Relaxed structures from a DFT study of an O vacancy in amorphous In-Ga-Zn oxide (In:Ga:Zn = 3:2:1)

They can include metastable forms and reference structures, such as a clean host or a free molecule. Learned potentials proposed many of the starting structures, and made any amorphous part.

A periodic cell (Ga24In36O101Zn12), relaxed in HSE06:
173
Lattice="13.0886 0 0 0 13.0886 0 0 0 13.0886" pbc="T T T"
O 2.935 0.737 0.101
O 5.205 2.96 0.075
O 8.287 9.924 0.059
O 2.975 10.798 0.23
O 3.737 5.321 0.328
Ga 7.596 8.247 0.367
O 10.589 0.367 0.509
In 12.593 7.326 0.537
O 3.223 8.102 0.592
O 0.102 1.231 0.848
O 10.769 8.307 0.849
O 11.666 5.369 1.068
O 5.431 10.321 1.148
In 7.111 11.519 1.101
O 8.032 4.708 1.159
O 0.469 9.169 1.223
Ga 1.84 1.546 1.331
Ga 8.411 2.827 1.31
Zn 4.667 6.846 1.317
O 10.22 3.097 1.382
O 5.627 0.103 1.479
In 3.683 12.291 1.503
In 4.267 3.818 1.698
Zn 11.566 1.806 1.806
In 0.707 4.727 1.77
O 2.185 3.289 1.854
O 10.923 10.83 1.859
O 7.842 7.587 2.101
Zn 2.117 8.392 2.19
Zn 10.196 12.53 2.314
O 5.509 5.435 2.368
Ga 7.282 5.829 2.485
O 0.794 6.689 2.462
O 8.349 11.969 2.644
O 2.616 0.608 2.706
In 9.873 8.157 2.734
In 10.6 4.509 2.813
In 12.633 10.162 2.831
O 7.792 2.215 2.909
Zn 4.963 9.662 2.932
Zn 6.077 1.283 3.023
O 12.51 3.622 3.039
O 4.044 7.983 3.131
O 11.38 0.638 3.343
O 3.74 11.183 3.324
O 4.701 2.7 3.504
O 10.126 6.287 3.572
O 1.262 9.114 3.825
O 0.526 11.757 3.79
O 11.31 9.045 3.996
O 6.312 10.469 4.148
Ga 12.897 0.266 4.246
O 7.425 5.32 4.248
Ga 7.734 12.009 4.376
In 3.061 1.568 4.505
In 0.734 7.111 4.505
O 6.092 13.037 4.488
O 9.872 3.569 4.618
O 0.92 1.736 4.676
Ga 8.566 2.236 4.688
Ga 0.144 3.42 4.7
In 5.754 4.143 4.828
O 4.054 5.4 4.818
Ga 4.016 7.284 4.825
O 8.79 8.309 4.759
In 2.157 10.794 4.78
O 1.167 4.939 4.857
Ga 4.817 11.714 4.877
O 8.846 0.379 4.954
In 8.922 6.248 5.331
O 6.898 2.53 5.463
In 7.018 9.083 5.495
O 3.278 12.803 5.495
O 5.584 7.549 5.72
In 10.274 9.576 5.699
O 8.468 10.892 5.746
O 2.436 7.417 5.784
O 4.038 10.267 5.804
Ga 2.709 4.761 5.862
O 12.363 0.143 6.053
O 3.112 2.956 6.119
O 12.813 7.479 6.226
O 12.349 3.28 6.303
In 10.274 0.113 6.438
Zn 6.346 0.978 6.404
Ga 10.555 3.681 6.51
O 10.409 5.521 6.56
O 1.04 10.504 6.591
O 9.501 2.197 6.728
O 11.112 11.139 6.704
O 5.846 4.674 6.947
O 7.861 6.884 7.101
O 5.973 12.306 7.083
Ga 6.08 6.491 7.179
In 0.121 1.624 7.343
Ga 11.496 6.827 7.348
In 1.246 8.566 7.283
Ga 12.85 11.666 7.276
Zn 2.972 12.577 7.436
O 10.355 8.319 7.455
O 6.75 9.505 7.521
Zn 4.987 10.339 7.488
O 2.525 5.087 7.681
In 7.799 11.394 7.818
O 1.101 12.909 7.987
O 9.171 12.948 8.19
O 3.822 1.018 8.271
O 6.63 1.779 8.316
In 3.146 2.927 8.362
O 11.573 1.139 8.491
Ga 6.229 3.638 8.459
Zn 0.668 4.762 8.504
In 8.267 8.239 8.644
In 8.754 1.998 8.701
O 1.067 2.889 8.676
O 12.272 5.893 8.696
O 10.472 3.678 8.843
O 5.363 6.974 8.774
O 2.699 8.429 8.778
O 12.864 8.559 8.829
O 3.859 11.244 8.752
In 3.347 6.431 9.044
O 9.108 10.17 9.032
In 11.138 9.656 9.078
O 12.225 11.438 9.092
In 5.386 0.04 9.202
O 7.877 3.962 9.162
O 4.688 3.875 9.428
Ga 9.376 4.879 9.687
O 9.415 6.713 9.722
O 6.843 11.778 9.652
In 10.68 12.682 9.788
Ga 3.155 9.924 9.866
In 11.542 2.397 10.17
O 1.507 5.71 10.185
In 1.136 12.741 10.16
In 13.025 7.117 10.28
O 9.668 1.38 10.516
O 7.39 8.679 10.524
O 1.676 10.72 10.598
In 5.79 7.425 10.916
O 12.37 0.534 11.033
O 3.989 6.318 10.996
In 7.946 10.725 11.026
O 4.793 0.827 11.055
O 10.754 9.044 11.114
O 4.336 9.238 11.127
O 2.77 3.066 11.28
Ga 2.968 1.184 11.377
Ga 9.956 7.43 11.374
O 9.816 11.686 11.447
Zn 1.171 4.09 11.461
O 6.475 5.379 11.513
O 12.355 3.616 11.574
In 4.612 4.269 11.613
O 9.549 4.558 11.614
O 11.558 6.502 11.712
O 0.848 8.052 11.943
Zn 9.088 0.496 12.268
In 2.465 6.67 12.336
O 7.314 12.445 12.372
Ga 11.243 4.78 12.452
Ga 7.997 5.221 12.451
O 8.616 6.994 12.538
In 1.157 10.123 12.534
In 6.016 1.094 12.703
O 12.572 11.338 12.664
Ga 12.243 0.046 12.82
O 7.907 1.96 12.921
O 0.894 5.459 12.941
In 10.663 10.284 12.937
Ga 4.324 9.484 12.971
O 5.827 7.919 13.059

A periodic cell (Ga24In36O101Zn12), relaxed in r2SCAN:
173
Lattice="13.0886 0 0 0 13.0886 0 0 0 13.0886" pbc="T T T"
O 5.831 7.917 0.006
O 8.296 9.926 0.019
O 2.851 0.616 0.126
O 5.102 2.907 0.116
O 3.073 10.791 0.241
O 10.624 0.428 0.398
O 3.739 5.343 0.4
Ga 7.61 8.251 0.38
In 12.574 7.339 0.551
O 3.236 8.111 0.628
O 0.108 1.218 0.84
O 10.757 8.364 0.86
O 11.616 5.387 1.045
In 7.153 11.508 1.08
O 7.999 4.713 1.175
O 0.51 9.167 1.224
O 5.469 10.295 1.292
Ga 1.828 1.457 1.412
Ga 8.387 2.829 1.362
O 10.186 3.103 1.389
Zn 4.633 6.844 1.433
O 5.696 0.108 1.469
In 3.811 12.181 1.602
O 11.173 10.988 1.651
Zn 11.583 1.864 1.767
O 2.151 3.237 1.846
In 4.212 3.791 1.77
In 0.678 4.711 1.764
O 7.825 7.547 2.105
Zn 2.132 8.347 2.238
Zn 10.254 12.549 2.18
O 5.461 5.381 2.501
Ga 7.244 5.803 2.518
O 0.773 6.678 2.465
O 8.485 11.86 2.601
O 2.717 0.519 2.711
In 9.824 8.167 2.748
In 10.533 4.545 2.809
In 12.664 10.153 2.824
O 7.72 2.237 2.953
O 12.43 3.636 2.975
Zn 6.03 1.248 3.12
O 11.352 0.638 3.249
O 3.982 7.863 3.189
Zn 5.111 9.562 3.162
O 3.885 11.094 3.441
O 4.619 2.637 3.587
O 10.182 6.335 3.617
O 0.61 11.744 3.718
O 1.251 9.078 3.849
O 11.199 9.205 3.943
Ga 12.878 0.221 4.098
O 6.189 12.687 4.185
O 0.844 1.742 4.263
O 7.441 5.253 4.268
Ga 7.97 12.204 4.33
In 2.945 1.552 4.518
In 0.726 7.063 4.529
Ga 0.072 3.384 4.623
O 9.808 3.634 4.644
Ga 8.511 2.297 4.777
O 8.727 8.302 4.796
In 2.225 10.753 4.758
O 9.031 0.494 4.904
In 5.74 4.121 4.854
O 1.071 4.916 4.884
O 3.897 5.159 4.938
Ga 3.975 7.074 4.869
In 6.775 9.114 5.132
Ga 4.869 11.818 5.155
O 6.729 2.347 5.433
In 8.917 6.252 5.358
O 3.281 12.82 5.521
O 8.404 10.939 5.612
O 5.566 7.323 5.719
In 10.17 9.636 5.679
O 2.421 7.365 5.835
O 12.467 0.154 5.934
O 4.087 10.261 5.888
Ga 2.524 4.555 6.005
O 12.295 3.179 6.226
O 12.793 7.562 6.219
O 2.358 2.693 6.275
In 10.39 0.291 6.498
O 10.485 5.553 6.525
O 1.065 10.498 6.538
Ga 10.551 3.717 6.582
Zn 5.957 1.168 6.723
O 9.38 2.297 6.739
O 11.089 11.187 6.698
O 5.913 12.303 6.841
O 5.813 4.552 7.008
Ga 12.87 11.695 7.112
In 0.339 1.677 7.204
Ga 6.105 6.382 7.207
O 7.902 6.675 7.195
Ga 11.501 6.87 7.331
In 1.291 8.575 7.282
O 6.793 9.457 7.327
O 10.328 8.346 7.429
Zn 3.036 12.627 7.477
Zn 5.022 10.176 7.566
In 7.765 11.417 7.665
O 2.467 4.99 7.79
O 4.133 1.144 7.949
O 1.15 12.897 7.873
O 9.127 12.985 8.147
O 11.619 1.103 8.284
O 6.638 1.767 8.507
In 8.256 8.247 8.536
Ga 6.168 3.619 8.59
Zn 0.649 4.825 8.576
In 8.734 2.035 8.744
O 12.262 5.973 8.72
O 10.496 3.722 8.759
O 5.389 6.934 8.792
O 2.791 8.454 8.774
O 12.909 8.663 8.825
O 3.944 11.275 8.766
O 0.774 2.919 8.9
In 2.948 2.625 8.97
In 11.121 9.699 8.989
O 9.087 10.225 8.95
O 12.257 11.485 9.016
In 3.365 6.389 9.053
O 7.859 3.991 9.21
In 5.307 -0.001 9.318
O 6.799 11.732 9.531
O 4.626 3.839 9.551
Ga 9.385 4.911 9.648
O 9.434 6.743 9.684
In 10.655 12.731 9.701
Ga 3.244 9.925 9.892
In 11.768 2.448 9.959
In 0.851 12.473 10.002
O 2.383 0.783 10.1
O 1.505 5.779 10.235
In 13.016 7.218 10.289
O 9.79 1.448 10.472
O 7.422 8.694 10.461
O 1.781 10.731 10.622
O 12.446 0.591 10.942
In 5.825 7.451 10.916
In 7.969 10.74 10.945
O 4.01 6.357 11.028
O 10.778 9.06 11.044
O 4.919 0.961 11.109
O 4.423 9.269 11.163
O 2.764 3.189 11.328
Ga 9.95 7.454 11.332
O 9.844 11.709 11.367
Zn 1.117 4.167 11.491
O 6.5 5.402 11.544
Ga 3.175 1.369 11.629
O 12.345 3.629 11.554
O 9.551 4.577 11.577
In 4.65 4.352 11.702
O 11.558 6.539 11.711
O 0.869 8.103 11.947
Zn 9.147 0.567 12.194
O 7.378 12.466 12.329
Ga 11.23 4.793 12.421
In 2.469 6.705 12.353
O 12.668 11.395 12.388
Ga 8.035 5.229 12.461
O 8.631 7.013 12.528
In 1.238 10.143 12.579
Ga 12.283 0.077 12.746
In 6.133 1.127 12.756
In 10.731 10.304 12.837
O 7.973 2.039 12.892
O 0.883 5.504 12.963
Ga 4.409 9.45 13.044

A periodic cell (Ga24In36O101Zn12), relaxed in HSE06:
173
Lattice="13.0886 0 0 0 13.0886 0 0 0 13.0886" pbc="T T T"
O 8.282 9.928 0.017
O 5.1 2.902 0.104
O 2.844 0.608 0.151
O 3.048 10.777 0.264
O 10.626 0.41 0.396
O 3.743 5.334 0.386
Ga 7.602 8.257 0.38
In 12.577 7.336 0.548
O 3.233 8.1 0.623
O 0.108 1.206 0.838
O 10.763 8.349 0.865
O 11.629 5.385 1.035
In 7.138 11.504 1.074
O 8.003 4.715 1.177
O 0.494 9.161 1.219
O 5.46 10.299 1.286
Ga 1.821 1.461 1.425
Ga 8.394 2.838 1.365
O 10.19 3.098 1.421
Zn 4.636 6.841 1.424
O 5.678 0.099 1.456
In 3.795 12.181 1.603
O 11.151 10.955 1.654
Zn 11.573 1.834 1.764
O 2.162 3.245 1.831
In 4.227 3.793 1.756
In 0.698 4.722 1.768
O 7.827 7.55 2.1
Zn 2.128 8.346 2.23
Zn 10.246 12.523 2.177
O 5.477 5.381 2.468
Ga 7.256 5.803 2.527
O 0.775 6.677 2.472
O 8.455 11.87 2.596
O 2.723 0.524 2.711
In 9.827 8.152 2.742
In 10.568 4.545 2.809
In 12.653 10.144 2.823
O 7.713 2.236 2.945
O 12.458 3.674 2.992
Zn 6.021 1.246 3.101
O 11.353 0.608 3.244
O 3.99 7.867 3.187
Zn 5.104 9.575 3.167
O 3.866 11.106 3.443
O 4.624 2.652 3.58
O 10.099 6.308 3.593
O 0.586 11.729 3.738
O 1.243 9.084 3.834
O 11.184 9.195 3.936
Ga 12.877 0.221 4.105
O 0.848 1.738 4.212
O 6.184 12.704 4.199
O 7.425 5.261 4.283
Ga 7.958 12.199 4.331
In 2.944 1.561 4.504
In 0.763 7.07 4.531
Ga 0.132 3.388 4.624
O 9.817 3.602 4.619
Ga 8.503 2.283 4.749
O 8.729 8.311 4.807
In 2.212 10.741 4.756
O 9.019 0.49 4.907
In 5.744 4.119 4.873
O 1.107 4.934 4.872
Ga 3.995 7.096 4.873
O 3.932 5.184 4.954
In 6.786 9.132 5.144
Ga 4.85 11.831 5.142
O 6.744 2.364 5.443
In 8.89 6.277 5.367
O 3.296 12.858 5.524
O 8.414 10.946 5.614
O 5.572 7.347 5.742
In 10.175 9.641 5.675
O 2.436 7.423 5.814
O 12.472 0.193 5.942
O 4.055 10.3 5.895
Ga 2.551 4.568 6.001
O 2.354 2.717 6.213
O 12.323 3.196 6.212
O 12.816 7.537 6.215
In 10.389 0.286 6.485
Ga 10.561 3.712 6.478
O 10.467 5.547 6.504
O 1.048 10.494 6.534
O 11.096 11.223 6.624
Zn 5.998 1.152 6.725
O 9.42 2.292 6.738
O 5.922 12.296 6.846
O 5.828 4.559 7.023
Ga 12.862 11.704 7.097
In 0.322 1.687 7.233
Ga 6.101 6.391 7.22
O 7.895 6.699 7.206
Ga 11.506 6.856 7.311
In 1.279 8.581 7.284
O 6.804 9.477 7.33
O 10.358 8.351 7.419
Zn 5.032 10.216 7.55
Zn 3.038 12.639 7.478
In 7.78 11.418 7.667
O 2.462 5.078 7.755
O 1.142 12.896 7.876
O 4.129 1.137 8.002
O 9.142 12.984 8.132
O 11.63 1.11 8.309
O 6.661 1.767 8.499
In 8.253 8.258 8.544
Ga 6.17 3.61 8.596
Zn 0.671 4.825 8.556
In 8.758 2.057 8.73
O 12.277 5.974 8.699
O 10.485 3.712 8.809
O 5.375 6.932 8.802
O 2.767 8.466 8.779
O 12.913 8.655 8.843
O 3.951 11.278 8.784
O 0.83 2.919 8.884
O 9.104 10.211 8.937
In 11.127 9.671 9.014
O 12.228 11.475 8.992
In 2.957 2.576 9.055
In 3.352 6.42 9.054
O 7.855 3.987 9.224
In 5.324 13.079 9.327
O 6.825 11.744 9.53
O 4.633 3.801 9.569
Ga 9.377 4.908 9.666
O 9.422 6.742 9.692
In 10.64 12.72 9.692
Ga 3.231 9.935 9.895
In 11.733 2.433 9.985
In 0.83 12.463 9.988
O 2.354 0.761 10.146
O 1.505 5.769 10.236
In 13.027 7.197 10.282
O 7.394 8.709 10.445
O 9.776 1.425 10.463
O 1.766 10.738 10.629
O 12.433 0.565 10.943
In 5.811 7.457 10.919
In 7.969 10.737 10.945
O 4 6.355 11.022
O 4.914 0.916 11.127
O 10.762 9.055 11.056
O 4.399 9.271 11.17
O 2.771 3.161 11.338
Ga 9.953 7.442 11.335
O 9.841 11.689 11.354
O 12.344 3.62 11.55
Zn 1.123 4.159 11.493
O 9.549 4.598 11.598
O 6.491 5.415 11.56
Ga 3.178 1.339 11.657
In 4.652 4.354 11.7
O 11.567 6.539 11.701
O 0.868 8.089 11.947
Zn 9.142 0.557 12.195
O 7.376 12.46 12.337
Ga 11.242 4.798 12.412
In 2.471 6.699 12.354
O 12.659 11.376 12.415
Ga 8.029 5.247 12.471
O 8.622 7.028 12.523
In 1.227 10.131 12.578
Ga 12.283 0.062 12.747
In 6.135 1.123 12.759
In 10.727 10.293 12.838
O 7.969 2.022 12.916
O 0.896 5.497 12.967
Ga 4.394 9.45 13.047
O 5.828 7.929 13.085
